Relaxed structures from a DFT study of a Si dangling bond (backed by two Ge and one O) near the interface of HfO2/SiO2 on Si0.75Ge0.25(001) strained to Si

They can include metastable forms and reference structures, such as a clean host or a free molecule. Learned potentials proposed many of the starting structures, and made any amorphous part.

A reaction's end (Ge22H5Hf33O130SSi100, net moment 1 μB), relaxed in r2SCAN:
291
Lattice="10.8885 0 0 0 10.8885 0 1.0626 -0.3853 38.1647" pbc="T T T"
O 2.861 2.731 0.062
O 8.275 8.145 0.128
Si 4.017 3.883 0.208
Si 3.992 9.255 0.216
Si 9.446 9.272 0.214
Si 1.57 1.764 0.295
Si 1.882 6.943 0.319
Si 7.189 6.971 0.403
Si 7.546 1.87 0.459
Si 9.197 3.61 0.468
Ge 2.722 10.872 1.421
Si 5.714 2.862 1.547
Si 0.193 8.107 1.522
H 5.496 0.104 1.565
Si 8.481 0.064 1.637
Ge 5.563 8.157 1.645
Ge 8.302 5.383 1.744
Si 3.017 5.456 1.67
Ge 0.075 2.754 1.778
Si 4.623 1.002 2.474
Ge 1.596 4.119 3.044
Si 9.819 6.731 2.981
Si 1.496 9.497 2.959
Ge 7.045 9.548 2.983
Si 6.91 4.092 3.147
Si 4.311 6.771 3.11
Si 9.762 1.278 3.168
Ge 3.011 2.601 4.326
Si 5.627 -0.006 4.386
Si 8.337 2.692 4.423
Ge 8.426 8.1 4.381
Si 2.898 8.18 4.361
Si 0.222 5.44 4.462
Si 5.628 5.448 4.526
Si 0.252 10.825 4.47
Si 1.597 1.341 5.8
Si 6.967 1.347 5.753
Si 4.24 4.048 5.769
Si 9.723 4.058 5.793
Si 1.566 6.826 5.757
Si 7.027 6.797 5.836
Si 4.27 9.525 5.769
Si 9.746 9.493 5.781
Ge 8.349 -0.024 7.139
Si 2.951 0.011 7.177
Si 0.206 2.698 7.166
Ge 5.607 2.698 7.154
Ge 2.904 5.449 7.163
Si 8.398 5.441 7.183
Ge 11.069 8.122 7.183
Si 5.648 8.173 7.171
Si 9.733 1.339 8.531
Si 1.537 4.076 8.55
Si 4.315 6.788 8.549
Si 4.287 1.343 8.588
Ge 6.997 4.086 8.555
Si 9.718 6.771 8.603
Ge 1.571 9.533 8.558
Si 7.002 9.511 8.566
Si 5.685 0.003 9.94
Si 11.032 -0.029 9.92
Si 2.943 2.765 9.906
Si 8.355 8.158 9.949
Ge 8.356 2.667 9.962
Si 5.63 5.441 9.954
Si 11.09 5.42 9.956
Ge 2.961 8.142 9.968
Si 1.547 1.369 11.14
Si 9.698 4.085 11.293
Si 1.556 6.776 11.336
Si 6.981 6.803 11.297
Si 4.37 9.535 11.296
Si 6.995 1.314 11.408
Si 4.303 4.087 11.365
Si 9.69 9.516 11.361
Ge 2.953 0.08 12.518
Ge 11.052 2.632 12.557
Ge 8.329 5.448 12.704
Si 2.971 5.505 12.714
Si 11.091 8.153 12.691
Si 8.331 -0.051 12.81
Si 5.655 2.705 12.772
Ge 5.678 8.165 12.759
Ge 1.557 4.046 13.897
Si 1.638 9.57 13.887
Si 4.28 1.306 14.087
Si 9.761 1.294 14.078
Si 9.738 6.823 14.088
Si 6.976 4.077 14.172
Si 4.229 6.887 14.195
Ge 7.028 9.497 14.361
Si 2.634 2.478 15.245
Si 10.913 5.187 15.245
Si 0.538 0.152 15.312
Si 8.704 2.944 15.334
Si 3.25 8.745 15.367
Si 5.048 10.393 15.412
Si 5.831 5.735 15.458
Si 8.247 7.808 15.637
O 1.563 1.35 15.755
O 9.811 4.077 15.811
O 7.059 6.723 15.899
H 0.794 5.798 16.349
O 3.062 3.282 16.588
O 8.166 2.174 16.673
O 11.179 10.221 16.718
H 5.287 -0.065 16.82
O 2.467 8.629 16.838
O 5.101 5.392 16.876
O 8.894 8.056 17.13
Si 1.267 9.342 17.694
Si 2.589 3.361 18.133
O 6.474 3.546 18.054
Si 7.853 2.704 18.17
O 1.064 3.958 18.242
O 10.023 5.888 18.166
Si 5.307 4.641 18.284
Si 9.78 7.478 18.371
O 11.214 8.226 18.392
O 9.224 3.446 18.663
O 2.677 1.882 18.753
O 3.822 4.201 18.803
Si 10.498 4.471 18.817
O 1.95 10.248 18.848
O 7.436 1.49 19.128
O 5.938 5.572 19.451
Si 2.054 0.741 19.694
O 8.995 7.725 19.797
O 11.44 1.264 20.052
O 6.652 10.067 20.149
Si 7.517 0.541 20.42
O 10.724 4.723 20.387
O 9.112 0.252 20.607
O 2.913 0.559 21.044
Si 6.379 5.187 20.965
Si 10.376 1.028 21.22
O 7.824 4.529 21.234
Si 9.19 7.987 21.39
Hf 5.988 8.797 21.482
O 5.276 4.155 21.596
O 6.377 6.659 21.669
O 10.361 8.952 21.742
O 7.06 1.211 21.809
O 3.242 5.754 21.823
Hf 9.707 4.46 21.993
O 4.133 8.229 22.031
O 10.019 2.414 22.061
O 9.317 6.578 22.245
O 7.851 8.569 22.218
O 2.845 3.137 22.325
O 1.537 7.692 22.314
Si 3.88 4.362 22.351
O 11.03 0.277 22.502
Si 3.003 7.183 22.528
O 5.38 10.277 22.742
Hf 3.139 1.031 22.952
O 11.282 4.812 23.305
Hf 0.683 9.232 23.286
Hf 7.574 6.638 23.494
O 2.574 9.951 23.454
Hf 6.568 0.848 23.7
O 4.894 1.958 23.745
O 1.58 1.812 23.893
O 3.83 4.599 24.008
O 6.46 5.01 23.977
Hf 10.424 1.538 24.122
O 8.85 4.863 24.111
O 8.398 1.981 24.166
O 3.338 7.208 24.203
O 5.869 7.619 24.191
Hf 1.835 3.827 24.332
Hf 4.426 9.195 24.291
O 11.45 7.829 24.822
Hf 10.419 6.033 24.892
O 8.719 7.455 24.947
O 10.625 10.6 24.897
Hf 5.029 5.925 25.139
O 6.207 10.147 25.059
O 3.705 0.337 25.217
Hf 7.49 3.607 25.17
O 10.99 3.073 25.417
O 1.37 5.481 25.623
O 6.571 1.673 25.707
Hf 4.532 2.2 25.88
O 2.707 3.011 26.057
O 5.576 4.014 26.088
Hf 2.144 7.319 26.168
O 3.705 8.773 26.191
O 6.686 6.279 26.478
O 3.749 6.027 26.662
O 8.588 9.774 26.682
O 9.78 6 26.766
Hf 6.803 -0.245 26.925
Hf 8.286 7.592 26.943
O 1.445 0.776 27.009
O 1.272 9.123 27.028
Hf 10.509 10.419 26.951
O 7.986 3.764 27.06
Hf 3.009 10.474 27.066
O 9.914 1.453 27.191
Hf 0.93 2.717 27.316
O 4.682 0.891 27.511
O 6.484 8.818 27.729
Hf 6.499 4.923 28.048
O 1.93 6.904 28.225
O 9.966 7.955 28.172
O 7.256 1.137 28.353
O 10.382 3.919 28.354
Hf 8.867 2.502 28.531
O 2.233 3.797 28.472
O 4.894 3.674 28.612
Hf 3.371 5.478 28.645
O 8.015 6.181 28.701
Hf 9.949 5.863 28.905
O 5.214 6.394 29.007
O 2.77 9.714 29.028
O 10.612 10.339 29.035
Hf 0.828 8.518 29.136
Hf 5.586 1.884 29.362
O 0.919 1.873 29.497
O 7.29 3.48 29.555
Hf 5.752 8.332 29.565
O 5.397 10.486 29.822
O 3.719 1.509 30.053
O 11.058 6.951 30.271
O 9.274 1.897 30.426
Hf 2.351 2.977 30.35
O 2.892 5.13 30.53
O 7.372 8.212 30.535
Hf 10.893 0.502 30.738
Hf 3.595 10.359 30.688
O 9.525 4.69 30.871
O 0.92 9.373 31.045
O 4.401 8.48 31.079
O 5.84 2.518 31.389
Hf 7.917 3.265 31.543
O 1.94 0.864 31.754
O 1.042 3.704 31.79
Si 10.567 4.526 32.086
Si 7.7 8.415 32.105
O 3.488 3.395 32.214
O 7.054 4.947 32.217
Hf 11.156 7.889 32.304
O 9.871 0.105 32.426
O 2.385 7.237 32.441
O 9.164 7.858 32.365
O 7.453 9.964 32.477
Hf 2.505 5.205 32.602
Si 4.818 2.616 32.66
O 7.796 1.724 32.772
O 11.226 5.831 32.759
O 6.493 7.601 32.922
O 3.195 9.849 32.881
O 4.25 1.133 33.036
Si 8.399 0.265 33.069
Si 2.737 0.492 33.147
O 4.705 5.961 33.102
O 9.737 3.615 33.183
Si 6.357 5.949 33.243
Hf 4.037 7.969 33.176
O 5.42 3.35 33.988
O 11.175 8.735 34.1
O 1.899 0.81 34.452
O 2.393 5.164 34.563
O 8.262 0.11 34.696
O 7.165 5.831 34.656
Si 9.973 3.481 34.843
O 3.371 7.555 35.014
O 11.493 2.925 35.178
O 8.781 2.565 35.395
O 9.642 4.96 35.382
O 9.214 7.499 35.403
O 3.471 2.563 35.465
Si 5.093 2.84 35.519
Si 10.725 8.142 35.524
Si 1.934 2.001 35.56
Si 8.466 6.075 35.607
Si 2.375 6.392 35.61
Si 7.808 1.3 35.689
O 6.205 1.642 35.669
O 11.766 6.957 35.874
S 5.908 9.233 36.449
O 5.388 3.844 36.773
O 10.799 9.203 36.786
H 7 9.868 36.909
O 1.811 1.322 37.024
O 2.713 5.759 37.08
O 7.879 5.942 37.116
O 8.161 0.814 37.186
H 10.791 3.71 37.344
O 3.949 7.744 38.003

A reaction's end (Ge22H5Hf33O130SSi100, net moment 1 μB), relaxed in r2SCAN:
291
Lattice="10.8885 0 0 0 10.8885 0 1.0626 -0.3853 38.1647" pbc="T T T"
O 2.837 2.73 0.134
Si 4.034 3.839 0.205
Si 2.006 7.042 0.248
O 8.291 8.11 0.203
Si 9.464 9.236 0.205
Si 1.583 1.711 0.302
Si 4.093 9.347 0.33
Si 7.185 6.946 0.403
Si 7.508 1.775 0.472
Si 9.146 3.547 0.485
Si 0.254 8.115 1.5
Ge 2.806 0.011 1.561
Si 8.501 0.023 1.649
Si 5.672 2.744 1.6
Si 3.055 5.486 1.632
Ge 8.297 5.352 1.748
Ge 5.575 8.119 1.695
Ge 0.059 2.713 1.775
Si 4.286 1.343 2.925
Si 9.809 6.761 2.948
Ge 1.549 4.182 2.982
Si 1.5 9.493 2.99
Ge 7.011 9.582 2.978
Si 6.903 4.054 3.139
Si 4.312 6.75 3.14
Si 9.752 1.262 3.186
Si 5.6 0.014 4.388
Ge 2.926 2.707 4.365
Si 8.332 2.683 4.443
Si 0.187 5.47 4.443
Ge 8.403 8.128 4.363
Si 2.896 8.167 4.389
Si 5.638 5.424 4.536
Si 0.242 10.813 4.49
Si 1.577 1.341 5.809
Si 6.964 1.335 5.765
Si 4.248 4.065 5.802
Si 9.721 4.065 5.789
Si 1.551 6.817 5.764
Si 7.031 6.798 5.827
Si 4.272 9.519 5.778
Si 9.731 9.488 5.791
Si 2.953 0.014 7.18
Ge 8.342 -0.03 7.16
Si 0.199 2.705 7.174
Ge 5.601 2.681 7.171
Ge 2.893 5.447 7.181
Si 8.397 5.444 7.186
Ge 11.058 8.114 7.193
Si 5.648 8.165 7.177
Si 9.725 1.342 8.536
Si 4.278 1.338 8.605
Si 1.529 4.074 8.566
Ge 6.988 4.092 8.554
Si 4.306 6.791 8.554
Si 9.708 6.768 8.616
Ge 1.559 9.539 8.553
Si 6.994 9.503 8.579
Si 11.024 -0.027 9.93
Si 2.935 2.764 9.923
Si 5.677 -0.002 9.955
Ge 8.347 2.671 9.971
Si 5.62 5.441 9.965
Si 11.082 5.418 9.971
Ge 2.952 8.147 9.974
Si 8.347 8.153 9.965
Si 1.54 1.366 11.15
Si 9.688 4.085 11.304
Si 1.549 6.779 11.341
Si 6.972 6.799 11.309
Si 4.361 9.532 11.306
Si 6.988 1.315 11.415
Si 4.297 4.085 11.376
Si 9.682 9.516 11.37
Ge 2.944 0.077 12.535
Ge 11.043 2.629 12.572
Ge 8.317 5.442 12.725
Si 2.963 5.508 12.723
Si 11.084 8.152 12.701
Si 8.323 -0.053 12.819
Si 5.649 2.705 12.786
Ge 5.67 8.163 12.774
Ge 1.548 4.049 13.902
Si 1.629 9.566 13.896
Si 4.273 1.305 14.098
Si 9.752 1.289 14.086
Si 9.732 6.821 14.096
Si 6.966 4.072 14.193
Si 4.219 6.888 14.205
Ge 7.021 9.496 14.37
Si 0.53 0.147 15.326
Si 2.626 2.483 15.257
Si 10.908 5.186 15.26
Si 8.697 2.934 15.355
Si 3.24 8.745 15.382
Si 5.042 10.394 15.426
Si 5.818 5.735 15.477
O 1.553 1.351 15.747
Si 8.245 7.806 15.651
O 9.806 4.072 15.803
O 7.052 6.723 15.889
H 0.796 5.797 16.357
O 3.05 3.293 16.589
O 8.172 2.154 16.685
O 11.174 10.215 16.722
H 5.289 -0.062 16.831
O 2.458 8.627 16.843
O 5.079 5.412 16.887
O 8.894 8.053 17.131
Si 1.261 9.34 17.713
O 6.48 3.567 17.997
Si 2.583 3.359 18.145
Si 7.845 2.707 18.182
O 1.06 3.96 18.241
O 10.02 5.883 18.153
Si 5.308 4.644 18.293
Si 9.773 7.469 18.385
O 11.209 8.217 18.39
O 2.675 1.872 18.736
O 9.223 3.446 18.653
O 3.826 4.192 18.803
Si 10.495 4.473 18.832
O 1.947 10.25 18.851
O 7.391 1.516 19.142
O 5.948 5.566 19.45
Si 2.058 0.744 19.707
O 8.983 7.721 19.794
O 0.559 1.276 20.05
O 6.653 10.067 20.142
Si 7.513 0.542 20.423
O 10.721 4.736 20.39
O 9.118 0.276 20.559
O 2.926 0.56 21.042
Si 6.389 5.193 20.975
Si 10.372 1.038 21.214
O 7.831 4.524 21.217
Si 9.188 7.994 21.391
Hf 5.986 8.808 21.497
O 5.28 4.163 21.591
O 6.394 6.67 21.66
O 10.371 8.954 21.708
O 7.076 1.2 21.818
O 3.242 5.754 21.809
O 10.017 2.424 22.05
Hf 9.706 4.466 22.012
O 4.13 8.225 21.981
O 9.312 6.584 22.237
O 7.86 8.587 22.221
O 2.855 3.134 22.316
Si 3.881 4.366 22.349
O 1.538 7.693 22.295
O 11.012 0.278 22.491
Si 3.005 7.188 22.509
O 5.365 10.29 22.742
Hf 3.149 1.032 22.965
O 11.288 4.818 23.299
Hf 0.68 9.229 23.274
O 2.569 9.947 23.438
Hf 7.581 6.657 23.506
Hf 6.572 0.85 23.714
O 4.901 1.968 23.742
O 1.578 1.811 23.88
O 3.83 4.609 24.001
O 6.467 5.024 23.962
Hf 10.424 1.54 24.128
O 8.855 4.868 24.101
O 8.399 1.989 24.158
O 3.346 7.22 24.182
O 5.87 7.636 24.173
Hf 1.837 3.829 24.334
Hf 4.419 9.207 24.297
O 11.453 7.824 24.805
Hf 10.422 6.03 24.907
O 10.621 10.595 24.874
O 8.727 7.457 24.956
Hf 5.032 5.931 25.132
O 6.208 10.15 25.056
O 3.705 0.338 25.194
Hf 7.485 3.612 25.167
O 10.994 3.083 25.408
O 1.38 5.482 25.619
O 6.573 1.678 25.702
Hf 4.535 2.204 25.882
O 2.71 3.012 26.05
O 5.572 4.017 26.065
Hf 2.15 7.32 26.163
O 3.706 8.778 26.185
O 6.692 6.272 26.468
O 3.759 6.034 26.653
O 8.586 9.766 26.682
O 9.787 5.994 26.774
Hf 6.796 -0.263 26.934
Hf 10.505 10.429 26.935
O 1.445 0.78 26.983
Hf 8.286 7.588 26.96
O 1.266 9.123 27.008
O 7.981 3.767 27.052
Hf 3.001 10.474 27.067
O 9.905 1.463 27.154
Hf 0.935 2.721 27.327
O 4.677 0.884 27.492
O 6.477 8.802 27.719
Hf 6.498 4.926 28.054
O 1.946 6.914 28.208
O 9.956 7.938 28.186
O 7.257 1.135 28.334
O 10.373 3.919 28.357
Hf 8.862 2.498 28.514
O 2.234 3.809 28.467
O 4.9 3.67 28.594
Hf 3.376 5.484 28.648
O 8.014 6.169 28.706
Hf 9.951 5.856 28.927
O 5.223 6.4 29.015
O 2.776 9.705 29.014
O 10.604 10.346 28.99
Hf 0.82 8.516 29.119
Hf 5.585 1.871 29.353
O 0.912 1.887 29.451
O 7.291 3.473 29.551
Hf 5.776 8.345 29.587
O 5.408 10.497 29.783
O 3.712 1.513 30.031
O 11.102 6.928 30.255
O 9.263 1.876 30.406
Hf 2.341 2.984 30.361
O 7.462 8.278 30.449
O 2.901 5.127 30.523
Hf 10.893 0.51 30.705
Hf 3.601 10.365 30.676
O 9.523 4.675 30.911
O 0.883 9.397 30.993
O 4.476 8.536 31.132
O 5.86 2.445 31.383
Hf 7.924 3.234 31.541
O 1.878 0.957 31.715
O 1.057 3.729 31.791
Si 7.8 8.394 32.031
Si 10.583 4.532 32.12
O 3.53 3.42 32.19
O 7.013 4.861 32.246
O 9.256 7.839 32.296
Hf 11.256 7.893 32.297
O 9.957 0.147 32.449
O 2.388 7.246 32.406
O 7.568 9.943 32.441
Si 4.807 2.566 32.63
Hf 2.551 5.264 32.605
O 2.975 9.831 32.724
O 7.835 1.705 32.794
O 11.228 5.84 32.788
O 6.617 7.529 32.784
O 4.187 1.085 32.945
Si 8.475 0.254 33.063
Si 2.659 0.476 33.091
O 9.774 3.599 33.226
O 4.717 6.016 33.158
Si 6.367 5.952 33.218
Hf 4.092 8.079 33.279
O 5.413 3.247 33.986
O 11.188 8.678 34.132
H 6.092 10.109 34.148
O 1.868 0.804 34.428
O 2.333 5.067 34.576
O 8.326 0.072 34.692
O 7.149 5.813 34.654
Si 9.978 3.447 34.876
O 3.169 7.516 34.974
S 5.211 9.516 34.962
O 11.491 2.89 35.266
O 8.807 2.509 35.45
O 9.603 4.913 35.439
O 9.175 7.477 35.422
O 3.486 2.489 35.512
Si 5.109 2.756 35.512
Si 10.703 8.073 35.525
Si 1.938 1.951 35.566
Si 8.438 6.048 35.602
Si 2.282 6.325 35.582
Si 7.838 1.229 35.699
O 6.24 1.589 35.706
O 11.664 6.837 35.942
O 5.404 3.768 36.781
O 10.793 9.151 36.79
O 1.837 1.245 37.04
O 2.763 5.806 37.074
O 7.837 5.953 37.126
O 8.16 0.727 37.206
H 10.729 3.632 37.356
H 5.936 9.607 37.426
O 4.07 7.865 37.95

A reaction's end (Ge22H5Hf33O130SSi100, net moment 1 μB), relaxed in r2SCAN:
291
Lattice="10.8885 0 0 0 10.8885 0 1.0626 -0.3853 38.1647" pbc="T T T"
O 8.349 8.031 0.15
Si 3.993 3.677 0.216
Si 9.482 9.199 0.241
Si 1.928 6.934 0.34
Si 4.077 9.235 0.343
Si 7.247 6.87 0.41
Si 7.531 1.763 0.479
Si 9.222 3.47 0.505
Si 5.689 2.685 1.619
Si 3.019 5.33 1.625
Si 0.234 8.055 1.559
Si 8.477 10.847 1.637
Ge 0.155 2.506 1.725
Ge 5.617 8.02 1.677
Ge 8.353 5.275 1.76
Ge 3.029 10.785 1.808
Ge 1.559 4.019 2.997
Si 9.821 6.692 3.007
Si 1.557 9.381 3.048
Ge 7.025 9.495 2.998
Si 4.416 1.302 3.066
Si 6.938 3.991 3.149
Si 4.314 6.636 3.107
Si 9.775 1.155 3.175
Ge 2.966 2.631 4.414
Si 8.374 2.601 4.435
Si 0.222 5.36 4.436
Si 2.934 8.037 4.417
Ge 8.42 8.057 4.388
Si 5.66 5.354 4.534
Si 0.273 10.726 4.5
Si 5.685 10.808 4.461
Si 1.605 1.256 5.831
Si 7.044 1.255 5.809
Si 4.288 3.998 5.833
Si 9.749 3.983 5.799
Si 1.588 6.694 5.787
Si 7.045 6.726 5.844
Si 4.304 9.424 5.797
Si 9.767 9.406 5.814
Si 0.232 2.629 7.185
Ge 5.647 2.603 7.174
Ge 2.937 5.363 7.214
Si 8.422 5.366 7.186
Ge 0.207 8.018 7.188
Si 5.678 8.088 7.201
Si 2.982 10.815 7.189
Ge 8.409 10.782 7.194
Si 4.312 1.263 8.606
Si 9.774 1.273 8.57
Si 1.563 3.994 8.585
Ge 7.02 4.019 8.567
Si 4.338 6.72 8.583
Si 9.737 6.691 8.62
Si 7.032 9.434 8.594
Ge 1.587 9.453 8.562
Si 2.972 2.686 9.93
Si 11.07 10.786 9.942
Si 5.712 -0.068 9.958
Ge 8.382 2.605 9.976
Si 11.113 5.348 9.975
Si 5.657 5.368 9.974
Ge 2.983 8.081 9.985
Si 8.384 8.083 9.97
Si 1.581 1.292 11.166
Si 9.72 4.02 11.312
Si 1.578 6.714 11.349
Si 7.006 6.733 11.316
Si 4.391 9.473 11.312
Si 7.02 1.252 11.42
Si 4.33 4.017 11.383
Si 9.717 9.449 11.378
Ge 2.987 0.016 12.547
Ge 11.075 2.564 12.566
Si 2.997 5.445 12.722
Ge 8.355 5.385 12.722
Si 11.12 8.091 12.708
Si 8.357 -0.112 12.819
Si 5.683 2.642 12.791
Ge 5.7 8.104 12.764
Ge 1.577 3.987 13.896
Si 1.661 9.512 13.908
Si 4.311 1.249 14.113
Si 9.781 1.237 14.091
Si 9.762 6.766 14.101
Si 6.997 4.023 14.19
Si 4.247 6.837 14.201
Ge 7.046 9.44 14.363
Si 0.561 0.103 15.323
Si 2.657 2.43 15.251
Si 8.728 2.893 15.344
Si 10.942 5.131 15.251
Si 3.273 8.694 15.39
Si 5.076 10.333 15.433
Si 5.849 5.692 15.46
Si 8.266 7.759 15.636
O 1.588 1.301 15.763
O 9.841 4.02 15.819
O 7.084 6.669 15.908
H 0.831 5.739 16.351
O 3.07 3.256 16.586
O 8.192 2.131 16.688
O 11.201 10.179 16.731
H 5.328 -0.135 16.841
O 5.09 5.377 16.87
O 2.495 8.592 16.866
O 8.914 8.035 17.124
Si 1.289 9.307 17.712
O 6.499 3.555 18.02
Si 2.602 3.335 18.131
Si 7.863 2.695 18.169
O 1.078 3.934 18.25
O 10.031 5.864 18.15
Si 5.315 4.627 18.275
Si 9.793 7.454 18.367
O 11.232 8.19 18.403
O 2.689 1.852 18.741
O 9.237 3.427 18.673
O 3.838 4.17 18.802
Si 10.511 4.455 18.815
O 1.957 10.22 18.869
O 7.407 1.505 19.137
O 5.94 5.565 19.438
Si 2.058 0.726 19.694
O 9.002 7.71 19.787
O 0.558 1.264 20.042
O 6.648 10.074 20.144
Si 7.514 0.547 20.417
O 10.731 4.732 20.381
O 9.113 0.267 20.581
O 2.913 0.564 21.049
Si 6.374 5.202 20.957
Si 10.373 1.042 21.204
O 7.82 4.549 21.233
Si 9.194 8 21.375
Hf 5.979 8.814 21.483
O 5.271 4.173 21.592
O 6.367 6.678 21.65
O 10.359 8.973 21.719
O 7.071 1.214 21.811
O 3.236 5.776 21.813
O 10.014 2.43 22.042
Hf 9.704 4.477 21.982
O 4.118 8.254 22.005
O 9.324 6.596 22.24
O 7.853 8.58 22.2
O 2.838 3.158 22.316
Si 3.873 4.384 22.342
O 1.526 7.71 22.306
O 11.019 0.297 22.493
Si 2.995 7.208 22.513
O 5.369 10.303 22.737
Hf 3.135 1.055 22.951
O 11.275 4.835 23.292
Hf 0.674 9.257 23.271
O 2.564 9.972 23.45
Hf 7.571 6.664 23.475
Hf 6.562 0.872 23.698
O 4.893 1.991 23.733
O 1.57 1.837 23.882
O 3.821 4.623 24
O 6.45 5.042 23.961
Hf 10.415 1.565 24.108
O 8.842 4.893 24.1
O 8.39 2.013 24.155
O 3.333 7.237 24.189
O 5.861 7.654 24.159
Hf 1.825 3.854 24.321
Hf 4.417 9.224 24.282
O 11.442 7.865 24.811
Hf 10.412 6.069 24.871
O 8.709 7.494 24.923
O 10.611 10.629 24.885
Hf 5.018 5.962 25.119
O 6.193 10.179 25.057
O 3.694 0.377 25.2
Hf 7.483 3.64 25.152
O 10.981 3.102 25.402
O 1.361 5.515 25.608
O 6.564 1.708 25.7
Hf 4.525 2.243 25.863
O 2.697 3.045 26.049
O 5.569 4.054 26.073
Hf 2.133 7.354 26.156
O 3.694 8.809 26.18
O 6.67 6.33 26.454
O 3.741 6.064 26.648
O 9.771 6.048 26.741
O 8.573 9.818 26.667
Hf 6.79 -0.198 26.921
Hf 8.275 7.638 26.92
Hf 10.495 10.456 26.938
O 1.43 0.813 26.989
O 7.977 3.814 27.04
O 1.266 9.164 27.015
Hf 2.996 10.516 27.047
O 9.9 1.491 27.183
Hf 0.92 2.756 27.304
O 4.669 0.938 27.496
O 6.47 8.864 27.718
Hf 6.49 4.975 28.024
O 9.962 8.01 28.145
O 1.918 6.944 28.213
O 7.245 1.188 28.344
O 10.375 3.968 28.324
Hf 8.858 2.557 28.513
O 2.222 3.845 28.461
O 4.881 3.728 28.589
Hf 3.364 5.52 28.631
O 8.006 6.236 28.666
Hf 9.942 5.917 28.878
O 5.203 6.444 28.991
O 2.758 9.768 29.014
O 10.6 10.384 29.022
Hf 0.82 8.568 29.124
Hf 5.574 1.943 29.341
O 0.912 1.92 29.469
O 7.275 3.534 29.532
Hf 5.732 8.381 29.547
O 5.384 10.538 29.807
O 3.71 1.567 30.037
Hf 2.333 3.025 30.338
O 11.043 7.009 30.257
O 9.27 1.964 30.41
O 2.891 5.173 30.522
O 7.354 8.243 30.515
Hf 10.881 0.556 30.715
Hf 3.584 10.419 30.671
O 9.498 4.777 30.796
O 0.908 9.427 31.034
O 4.379 8.538 31.065
O 5.816 2.599 31.365
Hf 7.893 3.325 31.526
O 1.927 0.927 31.728
O 0.998 3.766 31.747
Si 10.529 4.606 32.016
Si 7.676 8.463 32.082
O 3.451 3.442 32.229
O 7.04 5.018 32.203
Hf 11.132 7.953 32.296
O 9.856 0.144 32.394
O 2.354 7.294 32.427
O 9.14 7.912 32.357
O 7.428 10.016 32.433
Si 4.803 2.681 32.644
Hf 2.467 5.262 32.582
O 7.772 1.763 32.735
O 11.194 5.884 32.734
O 6.465 7.663 32.906
O 3.167 9.913 32.874
Si 8.381 0.307 33.03
O 4.248 1.185 33.001
Si 2.725 0.563 33.126
O 9.63 3.707 33.077
O 4.677 6.023 33.074
Hf 4.011 8.029 33.15
Si 6.325 6.012 33.224
O 5.448 3.405 33.96
O 11.15 8.763 34.111
O 1.884 0.929 34.419
O 2.415 5.235 34.545
O 8.269 0.133 34.657
Si 9.91 3.564 34.729
O 7.1 5.908 34.658
O 11.473 3.116 34.913
O 3.354 7.643 34.998
O 8.795 2.588 35.334
O 9.577 5.021 35.302
Si 1.892 2.233 35.403
O 3.48 2.655 35.365
O 9.182 7.547 35.424
Si 5.108 2.86 35.48
Si 10.708 8.157 35.533
Si 7.819 1.325 35.648
O 6.214 1.651 35.595
Si 8.417 6.127 35.593
Si 2.384 6.461 35.595
O 11.753 6.965 35.862
S 5.873 9.304 36.552
O 5.39 3.76 36.814
O 10.803 9.188 36.819
O 1.605 1.841 36.92
H 6.989 9.926 36.971
O 8.16 0.837 37.148
O 2.781 5.843 37.052
O 7.87 5.925 37.11
H 10.645 3.586 37.327
H 2.72 -0.15 37.685
Si 2.554 1.249 38.142
O 3.934 7.828 38.137
O 3.982 2.064 38.151
